Relaxed structures from a DFT study of these cases:
- HfCl4 adsorbed on a full inhibitor layer of acetylacetone (enol) (bound by Hacac + OH* → C5H7O2* + H2O; 2.0 per nm²) on amorphous TiO2 with 4.1 OH per nm²
- the reaction O-H* + HfCl4 → O-HfCl3* + HCl at a full inhibitor layer of acetylacetone (enol) (bound by Hacac + OH* → C5H7O2* + H2O; 2.0 per nm²) on amorphous TiO2 with 4.1 OH per nm²
- the reaction [C5H7O2]* + HfCl4 → Cl* + [C5H7O2]HfCl3* at a full inhibitor layer of acetylacetone (enol) (bound by Hacac + OH* → C5H7O2* + H2O; 2.0 per nm²) on amorphous TiO2 with 4.1 OH per nm²
- HfCl4 adsorbed on a full inhibitor layer of acetylacetone (enol) (bound by Hacac + OH* → C5H7O2* + H2O; 2.0 per nm²), less one molecule per cell, on amorphous TiO2 with 4.1 OH per nm²
- the reaction [C5H7O2]* + HfCl4 → Cl* + [C5H7O2]HfCl3* at a full inhibitor layer of acetylacetone (enol) (bound by Hacac + OH* → C5H7O2* + H2O; 2.0 per nm²), less one molecule per cell, on amorphous TiO2 with 4.1 OH per nm²
- the reaction O-H* + HfCl4 → O-HfCl3* + HCl at a full inhibitor layer of acetylacetone (enol) (bound by Hacac + OH* → C5H7O2* + H2O; 2.0 per nm²), less one molecule per cell, on amorphous TiO2 with 4.1 OH per nm²

They can include metastable forms and reference structures, such as a clean host or a free molecule. Learned potentials proposed many of the starting structures, and made any amorphous part.

A slab (C10Cl4H18HfO77Ti36), relaxed in r2SCAN+rVV10 with the first 47 atoms held:
146
Lattice="13 0 0 -6.5 11.2583 0 0 0 27.5" pbc="T T F"
O 7.145 3.862 6
O -3.152 5.491 6.403
O 4.19 3.112 6.476
O 3.922 0.177 6.751
Ti 8.773 4.061 6.781
O -2.293 8.465 6.923
O 9.6 2.466 7.042
Ti 5.65 3.967 7.069
Ti -2.344 6.75 7.476
Ti 3.905 1.723 7.724
O 5.365 5.664 7.66
Ti -2.189 10.043 7.885
O -0.652 6.258 7.987
Ti 9.406 1.253 8.396
O 8.118 4.448 8.43
O 4.618 8.38 8.356
O 4.009 11.092 8.418
O 5.609 2.754 8.466
O 7.615 0.843 8.588
O 2.293 1.978 8.579
O -0.467 9.516 8.633
O -3.709 9.711 8.83
Ti 5.281 6.845 9.042
O 4.681 0.531 9.054
O -3.212 6.684 9.059
O 7.301 7.459 9.077
O 1.489 4.777 9.332
O 6.505 10.214 9.357
Ti 4.756 9.804 9.48
Ti 6.247 1.338 9.596
Ti 8.244 5.801 9.605
Ti 0.101 5.889 9.558
Ti -5.105 9.102 9.731
O 9.809 2.031 9.945
O 3.756 6.204 9.909
Ti 1.299 1.832 10.098
Ti 0.307 9.35 10.187
O 2.165 9.78 10.227
O -0.526 1.768 10.281
O 6.402 5.481 10.282
O 0.693 7.411 10.531
Ti 2.87 4.807 10.566
O -1.097 5.112 10.661
O 4.293 3.589 10.766
O 5.373 8.192 10.752
O -0.17 11.157 10.923
O 1.778 0.325 10.963
O 6.782 2.565 11.086
Ti 10.99 1.432 11.198
O 8.893 5.031 11.151
O -1.416 8.986 11.228
O 1.807 3.081 11.348
O 4.393 10.727 11.28
Ti 5.808 4.249 11.433
O -4.388 8.788 11.428
Ti -2.459 4.949 11.83
Ti 2.669 10.119 11.943
O 1.97 5.525 12.097
O 8.769 0.708 12.153
O 10.674 3.06 12.154
O 4.709 5.603 12.335
Ti 1.513 7.303 12.302
O 3.127 8.142 12.349
Ti -2.824 8.587 12.328
Ti 5.074 7.524 12.378
O 0.925 9.33 12.389
O -2.489 6.766 12.52
Ti -0.75 10.372 12.641
Ti 2.151 0.078 12.73
Ti 7.441 1.795 12.678
O -2.699 10.617 12.745
O 6.817 7.033 13.022
O 11.934 1.223 13.059
Ti 1.877 3.383 13.219
O 6.25 3.859 13.345
O 6.263 0.686 13.496
O 5.459 8.997 13.481
O 2.174 1.639 13.598
O -5.606 10.344 13.61
O -2.162 4.777 13.773
O -1.206 9.01 13.843
Ti -1.453 3.022 13.876
O 0.559 6.877 13.903
Ti 5.421 10.841 13.891
O 0.279 3.666 13.97
H 0.297 5.947 14.011
O 3.498 10.534 14.017
O 8.33 2.576 14.128
O -3.849 8.165 14.071
Ti 7.271 8.377 14.079
O 3.239 4.054 14.241
Ti 4.769 4.972 14.153
Ti -2.969 6.446 14.402
O 4.43 6.785 14.512
O 8.473 5.508 14.77
H 7.097 0.374 14.976
Ti 7.419 4.136 15.041
O 1.328 9.049 15.13
Ti -0.359 8.207 15.308
O 10.752 2.456 15.369
O -1.652 6.864 15.492
O 7.841 0.373 15.611
Ti 2.671 10.078 15.592
O 5.772 11.199 15.606
O 5.843 4.828 15.668
Ti 9.049 1.891 15.806
O 6.626 8.08 15.846
H 6.625 11.016 16.044
Ti 4.816 7.374 16.183
O 3.815 8.798 16.365
O -1.003 9.642 16.447
O 8.122 3.208 16.537
Cl -4.34 10.302 16.603
O 9.807 0.338 16.821
H 2.905 3.404 16.852
O 3.603 6.039 16.94
H 10.77 0.292 16.95
H 5.376 0.876 17.025
O 0.437 7.488 17.057
H 1.684 4.483 17.492
Cl 9.011 6.675 17.489
C -0.454 10.172 17.481
C 2.655 4.037 17.711
C 3.692 5.102 17.801
Hf 7.541 8.547 17.782
C 5.491 0.234 17.899
O 5.886 6.958 17.994
C 0.854 8.176 18.035
C 0.545 9.54 18.212
H 4.492 0.069 18.314
H 6.118 0.72 18.642
H 2.61 3.42 18.605
Cl 5.708 9.907 18.571
C 4.693 5.072 18.774
C 5.709 6.012 18.874
H 2.745 7.73 18.874
H 1.555 6.42 19.021
C 1.694 7.496 19.071
H 0.941 10.044 19.082
H 4.662 4.29 19.517
H 7.669 5.815 19.649
Cl -4.369 8.931 19.873
C 6.652 5.975 20.019
H 1.456 7.86 20.07
H 6.656 6.944 20.525
H 6.391 5.193 20.726

A slab (C10H18O77Ti36), relaxed in r2SCAN+rVV10 with the first 47 atoms held:
141
Lattice="13 0 0 -6.5 11.2583 0 0 0 27.5" pbc="T T F"
O 7.145 3.862 6
O -3.152 5.491 6.403
O 4.19 3.112 6.476
O 3.922 0.177 6.751
Ti 8.773 4.061 6.781
O -2.293 8.465 6.923
O 9.6 2.466 7.042
Ti 5.65 3.967 7.069
Ti -2.344 6.75 7.476
Ti 3.905 1.723 7.724
O 5.365 5.664 7.66
Ti -2.189 10.043 7.885
O -0.652 6.258 7.987
Ti 9.406 1.253 8.396
O 8.118 4.448 8.43
O 4.618 8.38 8.356
O 4.009 11.092 8.418
O 5.609 2.754 8.466
O 7.615 0.843 8.588
O 2.293 1.978 8.579
O -0.467 9.516 8.633
O -3.709 9.711 8.83
Ti 5.281 6.845 9.042
O 4.681 0.531 9.054
O -3.212 6.684 9.059
O 7.301 7.459 9.077
O 1.489 4.777 9.332
O 6.505 10.214 9.357
Ti 4.756 9.804 9.48
Ti 6.247 1.338 9.596
Ti 8.244 5.801 9.605
Ti 0.101 5.889 9.558
Ti -5.105 9.102 9.731
O 9.809 2.031 9.945
O 3.756 6.204 9.909
Ti 1.299 1.832 10.098
Ti 0.307 9.35 10.187
O 2.165 9.78 10.227
O -0.526 1.768 10.281
O 6.402 5.481 10.282
O 0.693 7.411 10.531
Ti 2.87 4.807 10.566
O -1.097 5.112 10.661
O 4.293 3.589 10.766
O 5.373 8.192 10.752
O -0.17 11.157 10.923
O 1.778 0.325 10.963
O 6.778 2.566 11.093
Ti 10.99 1.433 11.197
O 8.902 5.034 11.155
O -1.405 8.992 11.247
O 1.802 3.085 11.343
O 4.379 10.743 11.259
Ti 5.803 4.261 11.444
O -4.401 8.779 11.44
Ti -2.453 4.957 11.836
Ti 2.678 10.112 11.945
O 1.944 5.521 12.101
O 8.777 0.71 12.176
O 10.704 3.062 12.16
O 4.658 5.589 12.313
Ti 1.505 7.304 12.304
O 3.116 8.139 12.336
Ti -2.835 8.588 12.329
Ti 5.08 7.508 12.37
O 0.928 9.338 12.401
O -2.46 6.77 12.516
Ti -0.748 10.384 12.638
Ti 2.161 0.102 12.741
Ti 7.458 1.812 12.677
O -2.695 10.612 12.753
O 6.793 6.986 12.991
O 11.933 1.2 13.108
Ti 1.879 3.416 13.212
O 6.285 3.935 13.347
O 5.516 9.066 13.334
O 6.266 0.709 13.485
O 2.205 1.673 13.588
O -5.543 10.386 13.699
O -2.192 4.774 13.793
Ti -1.452 3.025 13.888
O 0.535 6.881 13.914
O -1.168 9.039 13.885
Ti 5.45 10.825 13.932
O 0.274 3.674 13.979
H 0.305 5.945 14.031
Ti 7.29 8.374 14.015
O 3.517 10.493 14.022
O 8.348 2.635 14.115
O -3.808 8.178 14.06
O 3.236 4.088 14.229
Ti 4.755 5.042 14.154
Ti -2.946 6.462 14.415
O 4.432 6.838 14.464
H 7.119 0.368 14.935
Ti 7.432 4.211 15.045
O 8.53 5.606 15.006
O 1.373 9.012 15.19
Ti -0.336 8.222 15.317
O 10.763 2.446 15.386
O 7.868 0.373 15.566
O -1.698 6.922 15.565
O 6.578 8.119 15.643
Ti 2.716 10.073 15.615
O 5.864 4.881 15.66
O 5.739 11.046 15.719
Ti 9.029 1.915 15.78
H 6.135 10.269 16.146
Ti 4.894 7.426 16.177
O 3.908 8.881 16.449
O 8.086 3.216 16.531
O -0.945 9.695 16.474
H 2.527 3.469 16.655
O 3.487 6.043 16.722
O 9.815 0.387 16.821
H 10.79 0.382 16.818
H 5.529 0.935 16.982
O 0.423 7.487 17.103
H 1.425 4.69 17.264
C 2.342 4.146 17.496
C -0.327 10.224 17.465
C 3.488 5.101 17.575
C 5.704 0.327 17.869
O 5.667 6.892 17.905
C 0.908 8.184 18.038
C 0.674 9.57 18.177
H 4.748 0.227 18.391
H 2.226 3.557 18.404
H 6.416 0.824 18.524
C 4.504 4.94 18.526
C 5.549 5.847 18.643
H 2.805 7.63 18.786
H 1.131 10.085 19.01
H 7.552 5.407 19.117
H 1.537 6.432 19.084
C 1.755 7.497 19.065
H 4.462 4.1 19.204
C 6.632 5.657 19.653
H 1.613 7.931 20.054
H 6.813 6.593 20.183
H 6.404 4.861 20.358

A slab (C10H18O77Ti36), relaxed in r2SCAN+rVV10 with the first 47 atoms held:
141
Lattice="13 0 0 -6.5 11.2583 0 0 0 27.5" pbc="T T F"
O 7.145 3.862 6
O -3.152 5.491 6.403
O 4.19 3.112 6.476
O 3.922 0.177 6.751
Ti 8.773 4.061 6.781
O -2.293 8.465 6.923
O 9.6 2.466 7.042
Ti 5.65 3.967 7.069
Ti -2.344 6.75 7.476
Ti 3.905 1.723 7.724
O 5.365 5.664 7.66
Ti -2.189 10.043 7.885
O -0.652 6.258 7.987
Ti 9.406 1.253 8.396
O 8.118 4.448 8.43
O 4.618 8.38 8.356
O 4.009 11.092 8.418
O 5.609 2.754 8.466
O 7.615 0.843 8.588
O 2.293 1.978 8.579
O -0.467 9.516 8.633
O -3.709 9.711 8.83
Ti 5.281 6.845 9.042
O 4.681 0.531 9.054
O -3.212 6.684 9.059
O 7.301 7.459 9.077
O 1.489 4.777 9.332
O 6.505 10.214 9.357
Ti 4.756 9.804 9.48
Ti 6.247 1.338 9.596
Ti 8.244 5.801 9.605
Ti 0.101 5.889 9.558
Ti -5.105 9.102 9.731
O 9.809 2.031 9.945
O 3.756 6.204 9.909
Ti 1.299 1.832 10.098
Ti 0.307 9.35 10.187
O 2.165 9.78 10.227
O -0.526 1.768 10.281
O 6.402 5.481 10.282
O 0.693 7.411 10.531
Ti 2.87 4.807 10.566
O -1.097 5.112 10.661
O 4.293 3.589 10.766
O 5.373 8.192 10.752
O -0.17 11.157 10.923
O 1.778 0.325 10.963
O 6.777 2.566 11.094
Ti 10.989 1.433 11.197
O 8.901 5.032 11.154
O -1.405 8.992 11.243
O 1.802 3.085 11.343
O 4.38 10.742 11.258
Ti 5.803 4.262 11.445
O -4.399 8.783 11.44
Ti -2.454 4.956 11.835
Ti 2.679 10.111 11.945
O 1.944 5.521 12.101
O 8.778 0.711 12.174
O 10.704 3.061 12.158
O 4.658 5.587 12.315
Ti 1.505 7.303 12.304
O 3.115 8.139 12.336
Ti -2.83 8.587 12.329
Ti 5.08 7.507 12.371
O 0.928 9.34 12.401
O -2.462 6.769 12.515
Ti -0.747 10.386 12.637
Ti 2.161 0.1 12.74
Ti 7.459 1.813 12.678
O -2.693 10.616 12.751
O 6.792 6.986 12.99
O 11.932 1.2 13.108
Ti 1.878 3.415 13.212
O 6.287 3.935 13.348
O 5.512 9.065 13.334
O 6.269 0.707 13.487
O 2.201 1.672 13.586
O -5.545 10.385 13.698
O -2.197 4.772 13.792
Ti -1.454 3.025 13.888
O 0.536 6.883 13.915
O -1.175 9.033 13.876
Ti 5.451 10.824 13.93
O 0.271 3.675 13.977
H 0.303 5.946 14.029
Ti 7.29 8.375 14.015
O 3.514 10.493 14.018
O 8.349 2.633 14.118
O -3.81 8.177 14.061
O 3.234 4.086 14.229
Ti 4.754 5.039 14.156
Ti -2.95 6.461 14.415
O 4.431 6.836 14.466
H 7.119 0.368 14.936
Ti 7.431 4.209 15.047
O 8.528 5.606 15.01
O 1.364 9.019 15.194
Ti -0.342 8.225 15.316
O 10.762 2.444 15.386
O 7.866 0.373 15.569
O -1.699 6.919 15.562
O 6.576 8.122 15.642
Ti 2.714 10.076 15.61
O 5.863 4.876 15.664
O 5.736 11.044 15.718
Ti 9.029 1.914 15.784
H 6.133 10.266 16.144
Ti 4.893 7.429 16.177
O 3.901 8.881 16.446
O 8.085 3.214 16.534
O -0.976 9.697 16.459
H 2.529 3.489 16.668
O 3.499 6.039 16.734
O 9.816 0.383 16.82
H 10.79 0.377 16.814
H 5.642 0.986 16.998
O 0.408 7.504 17.106
H 1.441 4.688 17.339
C 2.368 4.143 17.531
C -0.395 10.226 17.471
C 3.508 5.105 17.597
C 5.605 0.321 17.862
O 5.676 6.913 17.906
C 0.872 8.206 18.05
H 4.557 0.236 18.161
C 0.598 9.582 18.204
H 2.282 3.534 18.429
C 4.525 4.962 18.549
H 6.182 0.753 18.677
C 5.565 5.877 18.655
H 2.78 7.626 18.741
H 7.566 5.433 19.135
H 1.498 6.469 19.12
C 1.74 7.529 19.066
H 1.026 10.098 19.051
H 4.49 4.129 19.237
C 6.65 5.705 19.667
H 1.646 7.99 20.047
H 6.84 6.653 20.171
H 6.417 4.93 20.393

A slab (C10Cl4H18HfO77Ti36), relaxed in r2SCAN+rVV10 with the first 47 atoms held:
146
Lattice="13 0 0 -6.5 11.2583 0 0 0 27.5" pbc="T T F"
O 7.145 3.862 6
O -3.152 5.491 6.403
O 4.19 3.112 6.476
O 3.922 0.177 6.751
Ti 8.773 4.061 6.781
O -2.293 8.465 6.923
O 9.6 2.466 7.042
Ti 5.65 3.967 7.069
Ti -2.344 6.75 7.476
Ti 3.905 1.723 7.724
O 5.365 5.664 7.66
Ti -2.189 10.043 7.885
O -0.652 6.258 7.987
Ti 9.406 1.253 8.396
O 8.118 4.448 8.43
O 4.618 8.38 8.356
O 4.009 11.092 8.418
O 5.609 2.754 8.466
O 7.615 0.843 8.588
O 2.293 1.978 8.579
O -0.467 9.516 8.633
O -3.709 9.711 8.83
Ti 5.281 6.845 9.042
O 4.681 0.531 9.054
O -3.212 6.684 9.059
O 7.301 7.459 9.077
O 1.489 4.777 9.332
O 6.505 10.214 9.357
Ti 4.756 9.804 9.48
Ti 6.247 1.338 9.596
Ti 8.244 5.801 9.605
Ti 0.101 5.889 9.558
Ti -5.105 9.102 9.731
O 9.809 2.031 9.945
O 3.756 6.204 9.909
Ti 1.299 1.832 10.098
Ti 0.307 9.35 10.187
O 2.165 9.78 10.227
O -0.526 1.768 10.281
O 6.402 5.481 10.282
O 0.693 7.411 10.531
Ti 2.87 4.807 10.566
O -1.097 5.112 10.661
O 4.293 3.589 10.766
O 5.373 8.192 10.752
O -0.17 11.157 10.923
O 1.778 0.325 10.963
O 6.785 2.569 11.08
Ti 10.989 1.432 11.194
O 8.909 5.036 11.155
O 1.815 3.085 11.338
O -1.387 8.985 11.268
O 4.391 10.736 11.288
Ti 5.806 4.256 11.447
O -4.396 8.756 11.433
Ti -2.453 4.962 11.841
Ti 2.655 10.116 11.945
O 10.725 3.069 12.146
O 1.949 5.522 12.095
O 8.776 0.714 12.16
O 4.663 5.574 12.343
Ti 1.504 7.303 12.305
Ti -2.832 8.582 12.327
Ti 5.072 7.483 12.353
O 3.116 8.134 12.354
O 0.938 9.337 12.411
O -2.435 6.761 12.537
Ti 2.164 0.119 12.739
Ti 7.462 1.831 12.676
Ti -0.75 10.386 12.663
O -2.699 10.602 12.749
O 6.791 7.005 12.958
O 11.907 1.208 13.098
Ti 1.874 3.432 13.21
O 6.33 3.909 13.325
O 5.469 9.063 13.305
O 6.27 0.734 13.474
O 2.196 1.693 13.579
O -5.58 10.408 13.637
O -2.297 4.721 13.827
Ti -1.466 3.039 13.885
O 0.216 3.726 13.87
O 0.536 6.883 13.906
Ti 7.307 8.419 13.947
O -1.123 9.096 13.94
Ti 5.366 10.804 13.85
O -3.798 8.205 14.04
O 8.424 2.615 14.109
H 0.357 5.94 14.061
O 3.484 10.546 14.088
O 3.202 4.124 14.243
Ti 4.757 5.028 14.194
Ti -2.992 6.461 14.419
O 4.49 6.798 14.57
H 7.032 0.373 15.012
Ti 7.448 4.19 15.032
O 8.466 5.646 15.034
O 1.369 9.027 15.293
Ti -0.301 8.194 15.359
O 10.881 2.343 15.473
O -1.741 6.909 15.528
O 7.787 0.38 15.632
O 6.635 8.242 15.58
O 5.86 4.736 15.671
Ti 2.7 10.11 15.722
O 5.773 11.025 15.68
Ti 8.969 1.877 15.795
H 6.226 10.235 16.035
Ti 4.997 7.513 16.246
O 3.972 8.941 16.407
O 8.079 3.201 16.522
O -1.087 9.341 16.696
O 9.855 0.466 16.784
Cl 0.859 2.177 16.786
O 0.392 7.132 16.943
O 3.931 6.095 17.109
Hf 11.69 1.246 17.202
H 3.706 3.334 17.178
H 2.344 4.26 17.748
O 6.056 7.344 17.911
C -1.495 9.065 17.889
H -3.3 10.172 17.875
C 3.37 3.993 17.986
C 4.238 5.198 17.974
C -0.14 7.023 18.088
H 0.189 4.96 18.423
C -2.402 10.083 18.492
H -1.908 11.057 18.471
Cl 10.841 2.94 18.636
C -1.11 7.924 18.575
Cl 1.966 9.7 18.671
C 5.327 5.316 18.834
C 6.168 6.425 18.792
H 3.19 10.103 18.818
Cl 5.636 10.813 18.839
H 3.422 3.444 18.924
C 0.346 5.906 18.949
H 1.421 6.026 19.1
H 8.222 6.597 19.24
H -2.685 9.834 19.512
H 5.504 4.543 19.566
H -1.489 7.775 19.576
C 7.272 6.612 19.779
H -0.16 5.869 19.911
H 7.178 7.598 20.238
H 7.279 5.84 20.545

A slab (C10Cl3H17HfO77Ti36), relaxed in r2SCAN+rVV10 with the first 47 atoms held:
144
Lattice="13 0 0 -6.5 11.2583 0 0 0 27.5" pbc="T T F"
O 7.145 3.862 6
O -3.152 5.491 6.403
O 4.19 3.112 6.476
O 3.922 0.177 6.751
Ti 8.773 4.061 6.781
O -2.293 8.465 6.923
O 9.6 2.466 7.042
Ti 5.65 3.967 7.069
Ti -2.344 6.75 7.476
Ti 3.905 1.723 7.724
O 5.365 5.664 7.66
Ti -2.189 10.043 7.885
O -0.652 6.258 7.987
Ti 9.406 1.253 8.396
O 8.118 4.448 8.43
O 4.618 8.38 8.356
O 4.009 11.092 8.418
O 5.609 2.754 8.466
O 7.615 0.843 8.588
O 2.293 1.978 8.579
O -0.467 9.516 8.633
O -3.709 9.711 8.83
Ti 5.281 6.845 9.042
O 4.681 0.531 9.054
O -3.212 6.684 9.059
O 7.301 7.459 9.077
O 1.489 4.777 9.332
O 6.505 10.214 9.357
Ti 4.756 9.804 9.48
Ti 6.247 1.338 9.596
Ti 8.244 5.801 9.605
Ti 0.101 5.889 9.558
Ti -5.105 9.102 9.731
O 9.809 2.031 9.945
O 3.756 6.204 9.909
Ti 1.299 1.832 10.098
Ti 0.307 9.35 10.187
O 2.165 9.78 10.227
O -0.526 1.768 10.281
O 6.402 5.481 10.282
O 0.693 7.411 10.531
Ti 2.87 4.807 10.566
O -1.097 5.112 10.661
O 4.293 3.589 10.766
O 5.373 8.192 10.752
O -0.17 11.157 10.923
O 1.778 0.325 10.963
O 6.783 2.569 11.083
Ti 10.989 1.433 11.192
O 8.908 5.034 11.154
O 1.816 3.085 11.336
O -1.389 8.985 11.27
O 4.397 10.736 11.294
Ti 5.805 4.255 11.449
O -4.392 8.752 11.433
Ti -2.455 4.957 11.84
Ti 2.652 10.122 11.946
O 10.715 3.064 12.147
O 1.943 5.521 12.094
O 8.773 0.719 12.161
O 4.654 5.569 12.346
Ti 1.504 7.302 12.309
Ti 5.065 7.474 12.346
Ti -2.829 8.58 12.334
O 3.116 8.128 12.35
O 0.942 9.34 12.418
O -2.437 6.756 12.54
Ti 2.163 0.12 12.738
Ti 7.46 1.838 12.685
Ti -0.75 10.384 12.666
O -2.702 10.606 12.749
O 6.783 6.989 12.969
O 11.915 1.212 13.088
Ti 1.861 3.436 13.207
O 6.326 3.906 13.327
O 5.47 9.049 13.293
O 6.27 0.735 13.475
O 2.18 1.694 13.577
O -5.588 10.401 13.624
O 0.196 3.74 13.841
O -2.325 4.707 13.827
Ti 5.383 10.799 13.808
Ti -1.479 3.034 13.889
O 0.561 6.906 13.93
O -1.131 9.091 13.929
O -3.806 8.2 14.047
Ti 7.297 8.406 13.952
O 3.483 10.518 14.043
O 8.413 2.614 14.131
H 0.352 5.968 14.074
O 3.19 4.124 14.243
Ti 4.747 5.026 14.198
Ti -3 6.452 14.417
O 4.476 6.797 14.581
H 7.043 0.387 14.995
Ti 7.439 4.189 15.043
O 8.455 5.648 15.05
Ti -0.32 8.211 15.382
O 1.33 9.062 15.36
O 10.857 2.314 15.465
O -1.722 6.873 15.502
O 7.797 0.388 15.618
O 6.603 8.262 15.581
O 5.749 11.001 15.646
O 5.843 4.726 15.674
Ti 2.723 10.126 15.68
Ti 8.968 1.883 15.821
H 6.191 10.201 15.998
Ti 4.966 7.515 16.256
O 3.915 8.93 16.449
O 8.069 3.21 16.539
O -1.281 9.332 16.638
Cl 0.767 2.29 16.69
O 9.842 0.419 16.795
O 0.309 7.234 17.037
O 3.898 6.102 17.115
Hf 11.701 1.188 17.202
H 3.5 3.393 17.165
H -3.842 9.616 17.575
C -1.838 8.983 17.748
H 2.237 4.356 17.879
O 6.073 7.283 17.878
C 3.266 4.033 18.022
C 4.187 5.197 17.979
H -2.731 10.897 18.026
C -0.343 7.068 18.115
C -2.969 9.847 18.195
H -0.038 5.013 18.497
C -1.435 7.875 18.481
Cl 10.783 2.832 18.658
C 6.187 6.345 18.739
Cl 5.974 10.824 18.743
C 5.304 5.272 18.807
H 3.366 3.447 18.933
C 0.117 5.967 19.011
H 8.266 6.31 19.084
H 1.189 6.073 19.189
H -3.234 9.68 19.236
H -1.931 7.673 19.419
H 5.475 4.489 19.53
C 7.352 6.464 19.665
H -0.419 5.948 19.957
H 7.389 7.478 20.068
H 7.317 5.735 20.471

A slab (C10H18O77Ti36), relaxed in r2SCAN+rVV10 with the first 47 atoms held:
141
Lattice="13 0 0 -6.5 11.2583 0 0 0 27.5" pbc="T T F"
O 7.145 3.862 6
O -3.152 5.491 6.403
O 4.19 3.112 6.476
O 3.922 0.177 6.751
Ti 8.773 4.061 6.781
O -2.293 8.465 6.923
O 9.6 2.466 7.042
Ti 5.65 3.967 7.069
Ti -2.344 6.75 7.476
Ti 3.905 1.723 7.724
O 5.365 5.664 7.66
Ti -2.189 10.043 7.885
O -0.652 6.258 7.987
Ti 9.406 1.253 8.396
O 8.118 4.448 8.43
O 4.618 8.38 8.356
O 4.009 11.092 8.418
O 5.609 2.754 8.466
O 7.615 0.843 8.588
O 2.293 1.978 8.579
O -0.467 9.516 8.633
O -3.709 9.711 8.83
Ti 5.281 6.845 9.042
O 4.681 0.531 9.054
O -3.212 6.684 9.059
O 7.301 7.459 9.077
O 1.489 4.777 9.332
O 6.505 10.214 9.357
Ti 4.756 9.804 9.48
Ti 6.247 1.338 9.596
Ti 8.244 5.801 9.605
Ti 0.101 5.889 9.558
Ti -5.105 9.102 9.731
O 9.809 2.031 9.945
O 3.756 6.204 9.909
Ti 1.299 1.832 10.098
Ti 0.307 9.35 10.187
O 2.165 9.78 10.227
O -0.526 1.768 10.281
O 6.402 5.481 10.282
O 0.693 7.411 10.531
Ti 2.87 4.807 10.566
O -1.097 5.112 10.661
O 4.293 3.589 10.766
O 5.373 8.192 10.752
O -0.17 11.157 10.923
O 1.778 0.325 10.963
O 6.779 2.567 11.093
Ti 10.989 1.433 11.198
O 8.901 5.032 11.154
O -1.406 8.992 11.244
O 1.802 3.085 11.343
O 4.38 10.743 11.26
Ti 5.802 4.262 11.445
O -4.399 8.783 11.44
Ti -2.453 4.957 11.835
Ti 2.679 10.111 11.945
O 1.943 5.522 12.1
O 8.777 0.71 12.175
O 10.704 3.061 12.159
O 4.657 5.588 12.313
Ti 1.505 7.303 12.305
O 3.115 8.14 12.335
Ti -2.832 8.587 12.33
Ti 5.08 7.508 12.371
O 0.928 9.34 12.402
O -2.462 6.769 12.516
Ti -0.747 10.385 12.636
Ti 2.16 0.099 12.741
Ti 7.459 1.813 12.677
O -2.693 10.615 12.752
O 6.793 6.986 12.991
O 11.932 1.201 13.109
Ti 1.878 3.413 13.213
O 6.284 3.936 13.347
O 5.514 9.066 13.335
O 6.267 0.709 13.484
O 2.203 1.671 13.588
O -5.545 10.385 13.7
O -2.193 4.774 13.793
Ti -1.453 3.025 13.89
O 0.535 6.881 13.915
O -1.173 9.034 13.878
Ti 5.449 10.824 13.932
O 0.273 3.673 13.981
H 0.306 5.944 14.033
Ti 7.289 8.374 14.017
O 3.515 10.492 14.021
O 8.348 2.636 14.115
O -3.81 8.177 14.061
O 3.234 4.086 14.229
Ti 4.753 5.041 14.154
Ti -2.948 6.461 14.415
O 4.43 6.838 14.462
H 7.119 0.37 14.93
Ti 7.429 4.211 15.046
O 8.528 5.605 15.008
O 1.369 9.015 15.189
Ti -0.34 8.224 15.316
O 10.762 2.447 15.388
O 7.867 0.374 15.563
O -1.699 6.92 15.564
O 6.574 8.118 15.645
Ti 2.713 10.074 15.612
O 5.861 4.881 15.661
O 5.736 11.045 15.719
Ti 9.028 1.916 15.781
H 6.129 10.267 16.147
Ti 4.889 7.426 16.176
O 3.904 8.883 16.448
O 8.083 3.215 16.531
O -0.958 9.705 16.458
H 2.445 3.521 16.636
O 3.471 6.052 16.713
O 9.813 0.387 16.82
H 10.788 0.381 16.817
H 5.506 0.949 16.949
O 0.412 7.506 17.109
H 1.38 4.75 17.294
C -0.349 10.243 17.448
C 2.29 4.181 17.495
C 3.455 5.114 17.571
C 5.673 0.346 17.841
O 5.655 6.879 17.902
C 0.894 8.212 18.04
C 0.65 9.596 18.172
H 4.712 0.245 18.353
H 2.18 3.576 18.393
H 6.378 0.849 18.501
C 4.467 4.942 18.523
C 5.525 5.836 18.638
H 2.794 7.623 18.749
H 1.102 10.119 19.003
H 7.517 5.347 19.105
H 1.5 6.479 19.128
C 1.75 7.535 19.066
H 4.413 4.105 19.204
C 6.608 5.628 19.645
H 1.654 8.006 20.043
H 6.819 6.564 20.163
H 6.364 4.845 20.359
